Relaxed point defects in SrAl2SSeTe2 (R3m)

Each is one defect in a periodic cell, named by the atoms that it adds and removes. Nearby atoms may have rearranged, and its site needn't be the most stable one. Unless it was free, the lattice is the bulk crystal's, which may come from another functional.

S in place of one Sr atom (Al14S8Se7Sr6Te14, charge -2), loosely relaxed in r2SCAN+rVV10:
49
Lattice="-10.574 3.6629 0 -2.1148 10.9888 0 0 -4.8839 -13.7392" pbc="T T T"
S -1.342 -4.078 -13.039
S -8.469 -0.067 -12.17
S -4.171 0.028 -12.242
S -6.355 3.638 -12.194
S -10.58 3.667 -12.172
S -2.033 3.724 -12.168
S -8.382 7.225 -12.206
S -4.847 7.64 -11.672
Al -8.392 0.003 -10.061
Al -4.186 0.001 -10.086
Al -2.077 3.626 -10.059
Al -8.418 7.29 -10.053
Al -10.533 3.658 -10.017
Al -6.314 3.654 -10.039
Al -4.226 7.337 -9.583
Te -4.216 2.425 -8.871
Te -8.398 9.734 -8.887
Te -8.425 2.42 -8.847
Te -10.534 6.099 -8.841
Te -2.035 6.069 -8.807
Te -2.099 -1.096 -8.71
Te -6.418 6.013 -8.696
Te -4.252 0.005 -5.263
Te -10.524 3.644 -5.344
Te -2.12 3.65 -5.294
Te -4.218 7.269 -5.293
Te -8.407 7.361 -5.273
Te -6.359 3.649 -5.211
Te -10.556 10.994 -5.194
Al -4.225 2.433 -4.084
Al -10.549 6.09 -4.136
Al -6.34 6.095 -4.058
Al -2.109 6.073 -4.082
Al -4.209 9.747 -4.146
Al -8.487 2.452 -3.964
Al -8.449 9.756 -4.033
Se -10.495 5.963 -1.908
Se -4.022 9.77 -1.922
Se -4.278 2.449 -1.811
Se -2.078 5.996 -1.805
Se -6.249 6.131 -1.78
Se -8.392 9.748 -1.754
Se -8.628 2.563 -1.725
Sr -2.015 3.485 -0.078
Sr -8.511 7.199 -0.054
Sr -4.105 7.439 -0.05
Sr -6.11 10.95 -0.106
Sr -10.579 11.056 -0.077
Sr -6.403 3.639 -0.017

S in place of one Sr atom (Al14S8Se7Sr6Te14, charge +3, atomic moments summing to 0.6 μB), relaxed in r2SCAN+rVV10:
49
Lattice="-10.574 3.6629 0 -2.1148 10.9888 0 0 -4.8839 -13.7392" pbc="T T T"
Sr -6.324 -1.055 -13.704
Sr -10.705 6.379 -13.68
Sr -2.122 -1.327 -13.57
Sr -8.528 2.523 -13.647
S -2.315 5.98 -12.323
S -8.363 7.395 -12.255
S -4.149 0.162 -12.205
S -6.278 3.677 -12.237
S -10.658 3.852 -12.203
S -8.396 0.112 -12.126
S -4.174 6.963 -12.061
S -2.455 3.899 -12.018
Al -6.331 3.691 -10.061
Al -8.442 7.39 -10.075
Al -8.41 0.059 -9.961
Al -4.257 0.06 -10.029
Al -10.574 3.702 -10.026
Al -2.184 3.726 -9.754
Al -4.228 7.268 -9.795
Te -2.146 -1.205 -8.923
Te -8.454 2.508 -8.875
Te -10.562 6.155 -8.898
Te -4.294 2.443 -8.764
Te -6.414 6.1 -8.826
Te -8.437 9.78 -8.841
Te -2.07 6.165 -8.684
Te -10.629 3.568 -5.632
Te -6.276 3.677 -5.3
Te -4.284 -0.037 -5.235
Te -8.472 7.308 -5.23
Te -4.188 7.258 -5.19
Te -10.588 10.989 -5.204
Te -2.04 3.572 -5.095
Al -8.517 2.536 -4.383
Al -10.484 5.832 -4.272
Al -4.221 9.76 -4.226
Al -6.351 6.092 -4.096
Al -4.24 2.39 -4.048
Al -2.08 6.062 -3.978
Al -8.505 9.751 -4.031
Se -8.748 3.121 -2.03
Se -10.352 4.879 -1.949
Se -3.925 10.019 -1.925
Se -4.243 2.515 -1.752
Se -6.505 6.26 -1.815
Se -1.998 5.963 -1.685
Se -8.698 9.844 -1.748
Sr -4.242 7.388 -0.26
Sr -6.378 10.923 -0.217

S in place of one Sr atom (Al14S8Se7Sr6Te14, charge -1, atomic moments summing to 0.6 μB), loosely relaxed in r2SCAN+rVV10:
49
Lattice="-10.574 3.6629 0 -2.1148 10.9888 0 0 -4.8839 -13.7392" pbc="T T T"
Sr -6.481 -1.203 -13.736
Sr -8.499 2.366 -13.688
Sr -4.121 2.501 -13.677
S -1.298 -4.144 -13.42
S -4.191 -0.051 -12.225
S -10.652 3.683 -12.192
S -6.343 3.697 -12.183
S -8.348 7.264 -12.209
S -8.602 -0.07 -12.138
S -2.082 3.838 -12.141
S -4.574 7.517 -11.84
Al -4.179 -0.032 -10.067
Al -8.393 7.3 -10.052
Al -8.392 -0.006 -10.029
Al -2.054 3.63 -10.031
Al -10.529 3.652 -10.035
Al -6.294 3.655 -10.024
Al -4.106 7.27 -9.667
Te -8.417 2.434 -8.854
Te -4.196 2.402 -8.872
Te -10.503 6.082 -8.852
Te -8.392 9.73 -8.868
Te -2.072 -1.18 -8.772
Te -6.339 6.049 -8.753
Te -1.99 6.039 -8.72
Te -10.536 3.633 -5.338
Te -4.239 -0.012 -5.224
Te -2.112 3.645 -5.247
Te -6.359 3.675 -5.221
Te -8.432 7.325 -5.225
Te -4.228 7.295 -5.239
Te -10.548 10.992 -5.205
Al -4.249 2.44 -4.093
Al -10.572 6.039 -4.122
Al -2.103 6.093 -4.07
Al -4.187 9.772 -4.115
Al -8.461 2.44 -3.978
Al -6.342 6.095 -4.009
Al -8.466 9.743 -4.029
Se -10.453 5.973 -1.856
Se -4.013 9.718 -1.853
Se -4.35 2.486 -1.819
Se -2.09 6.08 -1.791
Se -8.645 2.574 -1.744
Se -6.272 6.185 -1.731
Se -8.501 9.726 -1.748
Sr -2.068 3.56 -0.181
Sr -6.233 10.953 -0.197
Sr -10.613 11.115 -0.02

Se in place of one Sr atom (Al14S7Se8Sr6Te14, charge -2), relaxed in r2SCAN+rVV10:
49
Lattice="-10.574 3.6629 0 -2.1148 10.9888 0 0 -4.8839 -13.7392" pbc="T T T"
Sr -6.424 -1.216 -13.702
Sr -6.228 6.074 -13.694
Sr -4.08 2.624 -13.627
S -8.639 -0.105 -12.202
S -4.183 0.018 -12.194
S -10.569 3.724 -12.166
S -6.406 3.594 -12.128
S -8.409 7.285 -12.139
S -1.957 3.626 -11.945
S -4.261 7.407 -11.948
Al -8.476 -0.02 -10.084
Al -4.19 0.023 -10.035
Al -10.541 3.694 -10.005
Al -6.335 3.67 -9.975
Al -8.426 7.322 -9.983
Al -2.056 3.66 -9.843
Al -4.209 7.357 -9.839
Te -8.438 9.781 -8.881
Te -2.094 -1.127 -8.762
Te -8.453 2.408 -8.847
Te -4.252 2.435 -8.788
Te -10.486 6.084 -8.727
Te -6.361 6.079 -8.749
Te -2.063 6.129 -8.709
Te -4.193 7.268 -5.365
Te -4.281 0.105 -5.344
Te -10.439 3.745 -5.311
Te -6.293 3.724 -5.212
Te -2.085 3.71 -5.239
Te -8.364 7.41 -5.218
Te -10.526 11.028 -5.197
Al -4.16 9.833 -4.46
Al -10.518 6.201 -4.066
Al -8.377 2.468 -3.983
Al -4.192 2.485 -4.045
Al -6.297 6.144 -4.001
Al -2.09 6.15 -4.041
Al -8.414 9.82 -4
Se -4.68 9.337 -2.265
Se -4.262 2.412 -1.771
Se -8.579 2.578 -1.762
Se -10.514 6.052 -1.842
Se -2.134 6.072 -1.764
Se -6.238 6.112 -1.722
Se -8.476 9.792 -1.722
Se -3.435 10.404 -0.589
Sr -2.035 3.522 -0.022
Sr -8.504 7.227 -0.011
Sr -10.614 11.118 -0.034

Se in place of one Sr atom (Al14S7Se8Sr6Te14, charge +1, atomic moments summing to 0.6 μB), loosely relaxed in r2SCAN+rVV10:
49
Lattice="-10.574 3.6629 0 -2.1148 10.9888 0 0 -4.8839 -13.7392" pbc="T T T"
Sr -4.15 2.436 -13.717
Sr -2.155 -1.303 -13.622
Sr -8.497 2.445 -13.646
Sr -6.313 6.109 -13.649
S -8.762 -0.138 -12.33
S -2.114 3.988 -12.339
S -4.277 0.015 -12.159
S -6.326 3.619 -12.168
S -10.648 3.748 -12.175
S -8.45 7.368 -12.177
S -4.211 7.276 -12.075
Al -8.617 -0.008 -10.137
Al -2.161 3.829 -10.145
Al -4.275 0.057 -9.994
Al -10.644 3.732 -10.009
Al -6.374 3.709 -10.003
Al -8.494 7.382 -10.014
Al -4.299 7.372 -9.931
Te -8.526 2.435 -8.945
Te -4.22 2.525 -8.909
Te -10.67 6.201 -8.923
Te -8.569 9.85 -8.918
Te -2.179 -1.157 -8.807
Te -6.434 6.131 -8.798
Te -2.168 6.143 -8.795
Te -10.485 3.604 -5.307
Te -6.227 3.639 -5.258
Te -2.029 3.571 -5.155
Te -8.424 7.253 -5.16
Te -10.493 10.891 -5.249
Te -4.145 -0.074 -5.141
Te -4.146 7.291 -5.142
Al -8.349 2.365 -4.178
Al -10.509 5.952 -4.051
Al -4.078 9.751 -4.062
Al -4.182 2.386 -4.001
Al -6.294 6.048 -4.012
Al -2.029 6.031 -4.012
Al -8.414 9.7 -3.999
Se -8.429 2.456 -1.889
Se -4.266 2.425 -1.725
Se -10.587 5.853 -1.668
Se -2.036 5.983 -1.733
Se -6.331 6.212 -1.738
Se -8.427 9.742 -1.72
Se -4 9.899 -1.682
Se -0.043 0.032 -0.354
Sr -6.41 3.716 -0.01
Sr -10.577 11.064 -0.017

Se in place of one Sr atom (Al14S7Se8Sr6Te14, charge -1, atomic moments summing to 0.6 μB), relaxed in r2SCAN+rVV10:
49
Lattice="-10.574 3.6629 0 -2.1148 10.9888 0 0 -4.8839 -13.7392" pbc="T T T"
Sr -4.137 2.533 -13.554
Sr -6.231 6.083 -13.603
S -8.64 -0.116 -12.188
S -4.229 -0.041 -12.183
S -10.591 3.733 -12.185
S -2.03 -3.553 -12.058
S -6.449 3.579 -12.134
S -8.407 7.317 -12.148
S -1.93 3.677 -12.032
Al -8.457 -0.02 -10.072
Al -4.2 -0.007 -10.022
Al -10.543 3.679 -10.024
Al -6.343 3.652 -9.976
Al -8.424 7.332 -9.989
Al -2.048 3.68 -9.905
Al -4.168 7.328 -9.922
Te -8.439 9.774 -8.852
Te -2.089 -1.183 -8.807
Te -8.458 2.411 -8.845
Te -4.221 2.432 -8.833
Te -10.502 6.084 -8.779
Te -6.325 6.09 -8.808
Te -2.068 6.115 -8.735
Te -4.26 0.087 -5.305
Te -10.447 3.757 -5.341
Te -4.208 7.321 -5.314
Te -6.303 3.726 -5.192
Te -2.11 3.718 -5.221
Te -8.4 7.394 -5.208
Te -10.528 11.021 -5.2
Al -4.134 9.867 -4.417
Al -10.551 6.186 -4.054
Al -8.412 2.47 -4.007
Al -4.208 2.482 -4.025
Al -6.32 6.153 -3.999
Al -2.1 6.159 -4.049
Al -8.426 9.805 -4.003
Se -4.557 9.533 -2.123
Se -8.648 2.564 -1.773
Se -10.609 5.952 -1.823
Se -2.15 6.153 -1.768
Se -4.286 2.373 -1.748
Se -6.241 6.157 -1.721
Se -8.397 9.759 -1.723
Se -3.238 10.348 -0.384
Sr -2.081 3.625 -0.075
Sr -10.549 11.082 -0.069
Sr -6.467 3.673 -0.002
Sr -8.56 7.19 -0.025

Te in place of one Sr atom (Al14S7Se7Sr6Te15, charge -2), loosely relaxed in r2SCAN+rVV10:
49
Lattice="-10.574 3.6629 0 -2.1148 10.9888 0 0 -4.8839 -13.7392" pbc="T T T"
Sr -6.347 -1.215 -13.672
Sr -4.152 2.752 -13.719
S -4.137 0.217 -12.279
Te -3.359 5.995 -12.285
S -6.524 3.559 -12.206
S -10.592 3.698 -12.249
S -8.543 7.205 -12.218
S -8.447 -0.067 -12.101
S -1.868 3.769 -12.059
S -3.024 -2.987 -11.936
Al -4.031 -0.028 -10.13
Al -10.474 3.624 -10.086
Al -6.28 3.619 -10.063
Al -4.129 7.188 -10.091
Al -8.332 7.259 -10.07
Al -8.33 -0.037 -9.98
Al -1.955 3.701 -9.877
Te -1.973 -1.244 -8.865
Te -4.139 2.424 -8.905
Te -8.258 9.709 -8.931
Te -8.377 2.417 -8.84
Te -10.431 6.034 -8.832
Te -6.253 6.017 -8.847
Te -1.938 6.095 -8.642
Te -4.262 0.005 -5.309
Te -10.54 3.643 -5.323
Te -4.249 7.295 -5.31
Te -2.112 3.643 -5.235
Te -6.362 3.671 -5.221
Te -8.449 7.296 -5.217
Te -10.552 11.015 -5.198
Al -4.237 9.756 -4.154
Al -4.255 2.421 -4.093
Al -2.132 6.111 -4.121
Al -8.449 9.742 -4.081
Al -8.481 2.469 -3.962
Al -10.584 6.046 -4.036
Al -6.327 6.096 -4.019
Se -4.169 9.891 -1.922
Se -4.321 2.41 -1.818
Se -10.614 5.846 -1.798
Se -2.204 6.166 -1.841
Se -8.449 9.658 -1.802
Se -8.588 2.625 -1.717
Se -6.211 6.146 -1.743
Sr -2.079 3.66 -0.21
Sr -10.581 11.052 -0.21
Sr -8.558 7.123 -0.077
Sr -6.31 10.933 -0.054

Te in place of one Sr atom (Al14S7Se7Sr6Te15, charge -1, atomic moments summing to 0.6 μB), loosely relaxed in r2SCAN+rVV10:
49
Lattice="-10.574 3.6629 0 -2.1148 10.9888 0 0 -4.8839 -13.7392" pbc="T T T"
Sr -6.42 -1.211 -13.694
S -4.177 0.131 -12.264
Te -3.105 6.137 -12.314
S -10.615 3.704 -12.246
S -6.36 3.655 -12.221
S -8.47 7.227 -12.222
S -8.632 -0.109 -12.09
S -2.901 -3.088 -12.014
S -1.969 3.716 -12.035
Al -4.063 -0.029 -10.107
Al -10.49 3.63 -10.085
Al -6.248 3.618 -10.058
Al -8.333 7.251 -10.066
Al -4.108 7.224 -10.05
Al -8.377 -0.06 -9.943
Al -1.972 3.658 -9.837
Te -1.985 -1.251 -8.86
Te -8.373 2.421 -8.882
Te -4.15 2.39 -8.857
Te -8.295 9.705 -8.928
Te -10.423 6.027 -8.825
Te -6.236 6.017 -8.846
Te -1.974 6.068 -8.621
Te -4.255 -0.004 -5.276
Te -10.56 3.652 -5.292
Te -4.267 7.306 -5.293
Te -2.106 3.629 -5.216
Te -6.382 3.674 -5.231
Te -8.468 7.298 -5.215
Te -10.549 11.028 -5.221
Al -2.128 6.117 -4.162
Al -4.274 2.434 -4.108
Al -8.467 9.743 -4.091
Al -4.234 9.757 -4.117
Al -8.49 2.465 -3.964
Al -10.58 6.046 -3.994
Al -6.351 6.096 -4.035
Se -2.13 6.18 -1.88
Se -4.113 9.87 -1.874
Se -4.355 2.476 -1.828
Se -6.267 6.133 -1.751
Se -8.49 9.67 -1.806
Se -8.619 2.608 -1.716
Se -10.57 5.864 -1.743
Sr -2.086 3.701 -0.27
Sr -6.315 10.958 -0.192
Sr -10.572 11.072 -0.168
Sr -4.147 7.499 -0.082
Sr -8.519 7.203 -0.029

Sr in place of one S atom (Al14S6Se7Sr8Te14, charge -1, atomic moments summing to 0.2 μB), loosely relaxed in r2SCAN+rVV10:
49
Lattice="-10.574 3.6629 0 -2.1148 10.9888 0 0 -4.8839 -13.7392" pbc="T T T"
Sr -6.313 -1.21 -13.677
Sr -4.259 2.37 -13.689
Sr -2.097 -1.488 -13.551
Sr -8.456 2.39 -13.582
Sr -10.57 6.068 -13.648
S -8.663 -0.187 -12.266
S -8.253 7.281 -12.282
S -10.637 3.644 -12.153
S -6.394 3.866 -12.158
S -4.169 -0.037 -12.098
S -2.107 3.701 -12.105
Sr -4.207 5.481 -11.158
Al -8.654 -0.194 -10.07
Al -8.162 7.452 -10.092
Al -1.668 -2.68 -10.016
Al -10.647 3.653 -9.969
Al -4.369 0.308 -9.933
Al -1.942 3.433 -9.829
Al -7.003 4.115 -9.808
Te -4.435 2.762 -8.957
Te -10.149 6.049 -8.955
Te -8.53 9.865 -8.962
Te -8.89 2.087 -8.852
Te -5.982 6.82 -8.848
Te -2.022 5.854 -8.713
Te -2.247 -0.481 -8.525
Te -6.335 3.643 -5.317
Te -2.084 3.608 -5.259
Te -8.435 7.245 -5.296
Te -4.195 7.186 -5.254
Te -10.618 10.889 -5.278
Te -4.282 -0.055 -5.211
Te -10.529 3.606 -5.218
Al -4.23 9.651 -4.192
Al -8.4 2.34 -4.144
Al -4.227 2.426 -4.116
Al -6.353 6.045 -4.053
Al -10.557 6.064 -4.076
Al -8.526 9.661 -4.106
Al -2.112 6.008 -3.964
Se -8.199 2.255 -1.865
Se -4.234 9.566 -1.903
Se -4.192 2.57 -1.834
Se -10.559 6.146 -1.791
Se -6.405 6.092 -1.76
Se -8.68 9.551 -1.831
Se -2.124 5.961 -1.67
Sr -10.467 3.53 -0.463
Sr -6.457 10.918 -0.472

Sr in place of one Se atom (Al14S7Se6Sr8Te14, charge +2), loosely relaxed in r2SCAN+rVV10:
49
Lattice="-10.574 3.6629 0 -2.1148 10.9888 0 0 -4.8839 -13.7392" pbc="T T T"
Sr -4.312 2.46 -13.486
Sr -10.429 6.11 -13.479
Sr -2.207 -1.401 -12.792
S -8.503 0.001 -12.246
S -2.073 3.694 -12.204
S -6.492 3.753 -12.201
S -8.224 7.402 -12.222
S -4.529 0.02 -12.091
S -10.406 3.613 -12.149
S -4.277 6.872 -12.106
Al -8.465 -0.006 -10.065
Al -10.485 3.672 -9.974
Al -6.385 3.706 -10.028
Al -2.094 3.683 -10.018
Al -8.39 7.354 -10.046
Al -4.345 0.039 -9.922
Al -4.245 7.145 -9.943
Te -2.132 -1.26 -9.038
Te -4.241 2.502 -8.863
Te -10.543 6.128 -8.9
Te -8.435 2.409 -8.844
Te -6.4 6.08 -8.759
Te -2.075 6.077 -8.806
Te -8.519 9.74 -8.813
Te -4.409 7.614 -5.52
Te -10.382 11.26 -5.504
Te -10.545 3.791 -5.266
Te -6.241 3.914 -5.252
Te -4.245 0.218 -5.23
Te -8.506 7.456 -5.217
Te -2.085 3.996 -4.961
Al -8.299 2.586 -4.246
Al -4.309 9.897 -4.24
Al -8.537 9.952 -4.181
Al -4.209 2.616 -4.111
Al -10.591 6.192 -4.113
Al -6.289 6.378 -4.147
Sr -2.086 7.419 -3.202
Al -2.1 4.334 -2.167
Se -4.095 9.532 -1.923
Se -8.674 9.828 -1.875
Se -10.66 13.243 -1.921
Se -6.149 6.162 -1.845
Se -10.844 6.281 -1.751
Se -3.981 2.653 -1.75
Sr -6.326 10.923 -0.279
Sr -6.431 3.662 -0.163
Sr -8.421 7.31 -0.169
Sr -10.575 3.659 -0.112

Sr in place of one Te atom (Al14S7Se7Sr8Te13, charge +2), relaxed in r2SCAN+rVV10:
49
Lattice="-10.574 3.6629 0 -2.1148 10.9888 0 0 -4.8839 -13.7392" pbc="T T T"
Sr -2.044 -1.129 -13.73
Sr -10.527 -1.154 -13.629
Sr -4.153 2.516 -13.623
Sr -8.322 2.612 -13.526
S -2.082 -3.575 -12.194
S -8.285 0.022 -12.237
S -4.153 0.03 -12.157
S -10.539 3.834 -12.193
S -8.318 7.411 -12.213
S -2.001 3.732 -12.14
S -6.203 3.847 -12.077
Al -8.34 0.043 -10.051
Al -4.138 0.024 -9.985
Al -1.992 3.718 -9.972
Al -10.495 3.757 -10.019
Al -8.369 7.416 -10.039
Al -4.114 7.399 -10.027
Al -6.215 3.719 -9.911
Te -2.011 -1.179 -8.856
Te -8.399 2.481 -8.903
Te -2.017 6.179 -8.863
Te -4.09 2.459 -8.843
Te -10.447 6.174 -8.831
Te -6.229 6.207 -8.794
Te -8.385 9.816 -8.826
Te -6.216 3.151 -5.609
Te -10.697 3.657 -5.389
Te -2.357 3.857 -5.256
Te -10.563 10.875 -5.25
Te -6.156 10.489 -5.171
Sr -5.484 6.277 -5.089
Te -8.665 7.066 -5.105
Al -8.422 2.439 -4.466
Al -4.219 2.155 -4.192
Al -10.979 6.103 -4.222
Al -2.25 6.647 -3.974
Al -3.844 9.282 -4.005
Al -8.43 9.616 -4.031
Al -8.304 5.469 -2.759
Se -8.385 3.064 -2.17
Se -6.262 6.28 -2.014
Se -4.065 2.463 -1.913
Se -10.442 6.184 -1.883
Se -8.468 9.797 -1.753
Se -4.007 9.765 -1.757
Se -2.066 6.205 -1.732
Sr -6.139 3.728 -0.104
Sr -6.235 11.034 -0.128
Sr -10.496 11.157 -0.036

Sr in place of one Te atom (Al14S7Se7Sr8Te13, charge +4), loosely relaxed in r2SCAN+rVV10:
49
Lattice="-10.574 3.6629 0 -2.1148 10.9888 0 0 -4.8839 -13.7392" pbc="T T T"
Sr -4.227 2.446 -13.732
Sr -10.456 6.218 -13.73
S -8.538 -0.051 -12.213
S -4.105 7.204 -12.203
S -6.407 3.599 -12.149
S -10.633 3.753 -12.135
S -2.088 3.824 -12.139
S -8.217 7.417 -12.112
S -4.245 0.003 -11.951
Al -7.633 0.458 -10.387
Al -2.084 2.709 -10.358
Al -5.067 7.752 -10.418
Al -10.483 3.546 -10.008
Al -6.275 3.774 -10.019
Al -8.542 7.328 -9.994
Al -4.223 -0.029 -9.787
Te -2.069 -1.332 -8.786
Te -8.345 2.438 -8.795
Te -4.182 2.477 -8.755
Te -10.584 6.006 -8.792
Te -6.349 6.166 -8.762
Te -8.534 9.757 -8.738
Sr -2.226 6.068 -7.508
Te -4.261 -0.008 -5.314
Te -6.379 3.643 -5.331
Te -10.608 3.679 -5.347
Te -8.461 7.304 -5.328
Te -10.654 10.945 -5.195
Te -2.164 3.705 -5.144
Te -4.23 7.295 -5.147
Al -8.52 2.485 -4.153
Al -4.356 2.388 -4.091
Al -6.43 6.025 -4.09
Al -10.538 6.087 -4.139
Al -8.435 9.703 -4.117
Al -4.252 9.841 -4.128
Al -2.152 6.103 -3.854
Se -8.367 2.447 -1.885
Se -10.636 6.159 -1.871
Se -4.203 9.67 -1.865
Se -8.491 9.802 -1.85
Se -4.188 2.441 -1.826
Se -6.331 6.175 -1.823
Se -2.038 6.143 -1.608
Sr -10.541 3.66 -0.296
Sr -6.296 10.929 -0.157
Sr -6.301 3.712 -0.125
Sr -8.527 7.351 -0.122
Sr -2.129 3.642 -0.008

Sr in place of one Te atom (Al14S7Se7Sr8Te13, charge -2), relaxed in r2SCAN+rVV10:
49
Lattice="-10.574 3.6629 0 -2.1148 10.9888 0 0 -4.8839 -13.7392" pbc="T T T"
Sr -6.321 -1.225 -13.717
Sr -6.352 6.079 -13.72
Sr -2.108 -1.243 -13.645
Sr -4.243 2.463 -13.566
Sr -10.572 6.142 -13.605
S -8.506 -0.032 -12.35
S -4.174 7.243 -12.32
S -6.438 3.647 -12.157
S -10.556 3.66 -12.162
S -2.115 3.801 -12.212
S -8.407 7.336 -12.164
S -4.231 -0.033 -12.138
Al -9.005 -0.344 -10.199
Al -3.659 6.974 -10.165
Al -2.12 4.312 -10.014
Al -4.234 -0.035 -9.921
Al -6.385 3.609 -9.942
Al -10.548 3.663 -9.945
Al -8.417 7.286 -9.947
Te -2.085 -1.272 -8.931
Te -8.496 2.284 -8.938
Te -4.238 2.43 -8.937
Te -10.588 6.119 -8.932
Te -6.281 6.069 -8.945
Te -8.493 9.729 -8.917
Sr -2.093 6.308 -7.645
Te -4.231 0.02 -5.331
Te -10.571 3.69 -5.334
Te -6.343 3.663 -5.342
Te -8.405 7.333 -5.338
Te -2.137 3.734 -5.219
Te -4.204 7.333 -5.168
Te -10.583 10.96 -5.164
Al -10.521 6.13 -4.163
Al -4.29 2.423 -4.09
Al -8.461 2.495 -4.125
Al -6.379 6.048 -4.073
Al -8.387 9.724 -4.073
Al -4.233 9.849 -4.11
Al -2.118 6.114 -3.899
Se -8.375 2.391 -1.865
Se -10.61 6.186 -1.9
Se -4.3 9.687 -1.853
Se -4.196 2.44 -1.824
Se -6.306 6.115 -1.806
Se -8.499 9.793 -1.809
Se -2.13 6.126 -1.649
Sr -10.569 3.656 -0.217
Sr -8.485 7.32 -0.02

Sr in place of one Te atom (Al14S7Se7Sr8Te13, charge -4), relaxed in r2SCAN+rVV10:
49
Lattice="-10.574 3.6629 0 -2.1148 10.9888 0 0 -4.8839 -13.7392" pbc="T T T"
Sr -4.288 2.499 -13.484
Sr -10.715 6.195 -13.268
S -8.56 -0.093 -12.306
S -4.268 7.291 -12.325
S -4.246 -0.069 -12.193
S -10.591 3.554 -12.181
S -6.577 3.678 -12.219
S -8.372 7.38 -12.184
S -2.269 3.94 -12.026
Al -3.696 6.991 -10.166
Al -9.055 -0.424 -10.128
Al -4.269 -0.1 -9.982
Al -10.554 3.569 -9.971
Al -6.444 3.565 -10.007
Al -8.406 7.234 -9.97
Al -2.179 4.399 -9.79
Te -2.117 -1.323 -8.964
Te -8.513 2.206 -8.961
Te -4.334 2.354 -9
Te -10.574 6.033 -9.027
Te -6.296 6.003 -8.971
Te -8.495 9.669 -8.944
Sr -2.186 6.399 -7.39
Te -2.174 3.358 -5.67
Te -4.124 0.038 -5.277
Te -10.527 3.483 -5.279
Te -8.474 7.313 -5.294
Te -6.387 3.729 -5.224
Te -4.397 7.369 -5.208
Te -10.371 11.069 -5.185
Al -4.186 2.512 -4.209
Al -8.248 9.721 -4.241
Al -8.485 2.499 -4.051
Al -6.376 6.134 -4.066
Al -4.134 9.729 -4.119
Al -10.809 7.255 -3.897
Al -10.96 9.552 -2.983
Se -4.244 2.472 -1.9
Se -10.656 6.005 -1.933
Se -8.704 9.811 -1.885
Se -6.319 6.165 -1.765
Se -4.407 9.647 -1.826
Se -10.521 13.274 -1.758
Se -2.151 6.331 -1.576
Sr -0.079 -0.039 -0.214
Sr -2.134 3.657 -0.064
Sr -8.571 7.222 -0.078
Sr -6.4 11.004 -0.068
Sr -6.366 3.679 -0.049

Sr in place of one Te atom (Al14S7Se7Sr8Te13, charge +1, atomic moments summing to 0.4 μB), relaxed in r2SCAN+rVV10:
49
Lattice="-10.574 3.6629 0 -2.1148 10.9888 0 0 -4.8839 -13.7392" pbc="T T T"
Sr -10.551 -1.198 -13.658
Sr -6.177 -1.209 -13.705
Sr -4.175 2.461 -13.671
Sr -8.349 2.573 -13.651
S -2.096 -3.583 -12.209
S -8.356 0.038 -12.216
S -4.078 -0.006 -12.167
S -10.54 3.751 -12.201
S -8.341 7.323 -12.165
S -2.041 3.694 -12.148
S -6.238 3.785 -12.121
Al -4.121 0.025 -9.997
Al -8.361 0.053 -10.036
Al -10.496 3.726 -10.03
Al -6.23 3.709 -9.954
Al -2.016 3.706 -9.981
Al -8.371 7.385 -9.994
Al -4.124 7.389 -10.042
Te -8.392 2.488 -8.883
Te -2.029 6.165 -8.864
Te -2.012 -1.196 -8.844
Te -4.116 2.459 -8.838
Te -10.481 6.145 -8.839
Te -6.225 6.178 -8.801
Te -8.38 9.828 -8.849
Te -6.165 3.213 -5.537
Te -10.605 3.74 -5.353
Te -8.674 7.509 -5.439
Te -10.587 11.062 -5.259
Te -3.993 -0.314 -5.173
Te -2.28 3.929 -5.205
Sr -5.686 6.349 -4.837
Al -8.384 2.577 -4.339
Al -10.699 6.284 -4.312
Al -4.13 2.251 -4.155
Al -3.829 9.378 -4.052
Al -8.447 9.787 -4.12
Al -2.252 6.684 -4.029
Al -8.273 5.045 -2.729
Se -4.133 2.477 -1.857
Se -8.376 2.701 -1.941
Se -10.354 6.087 -1.945
Se -6.347 6.126 -1.885
Se -2.069 6.209 -1.773
Se -4.068 9.727 -1.775
Se -8.473 9.808 -1.814
Sr -2.011 3.714 -0.097
Sr -6.263 11.011 -0.137
Sr -10.508 11.088 -0.022

Sr in place of one Te atom (Al14S7Se7Sr8Te13, charge +3, atomic moments summing to 0.4 μB), loosely relaxed in r2SCAN+rVV10:
49
Lattice="-10.574 3.6629 0 -2.1148 10.9888 0 0 -4.8839 -13.7392" pbc="T T T"
Sr -4.125 2.281 -13.697
Sr -10.382 6.139 -13.718
S -10.556 3.675 -12.193
S -8.399 -0.105 -12.141
S -6.288 3.488 -12.107
S -2.02 3.657 -12.087
S -4.182 7.317 -12.123
S -4.144 -0.463 -11.95
S -7.961 7.476 -11.916
Al -5.82 8.312 -11.094
Al -7.349 0.563 -10.386
Al -2.067 2.85 -10.132
Al -10.573 3.528 -10.042
Al -6.307 3.829 -9.967
Al -4.597 0.123 -9.822
Al -8.489 7.316 -9.761
Te -2.283 -1.134 -8.938
Te -6.228 6.247 -8.852
Te -8.426 2.446 -8.806
Te -4.234 2.558 -8.694
Te -10.535 5.926 -8.732
Te -8.623 9.669 -8.572
Sr -2.91 7.092 -8.197
Te -10.61 3.619 -5.294
Te -6.377 3.612 -5.253
Te -8.465 7.294 -5.295
Te -4.226 -0.036 -5.246
Te -2.146 3.68 -5.212
Te -10.639 10.949 -5.236
Te -4.222 7.288 -5.111
Al -10.578 6.066 -4.151
Al -8.519 2.416 -4.093
Al -4.271 2.394 -4.083
Al -6.436 6.02 -4.086
Al -8.458 9.719 -4.102
Al -2.096 6.058 -3.959
Al -4.237 9.799 -4.032
Se -10.423 5.971 -1.877
Se -4.176 2.33 -1.796
Se -8.478 2.383 -1.804
Se -6.237 6.147 -1.813
Se -4.074 9.577 -1.765
Se -8.422 9.726 -1.816
Se -1.948 6.121 -1.688
Sr -6.337 3.648 -0.215
Sr -1.952 3.558 -0.22
Sr -8.428 7.27 -0.062
Sr -6.195 10.812 -0.126
Sr -12.667 14.633 -0.022
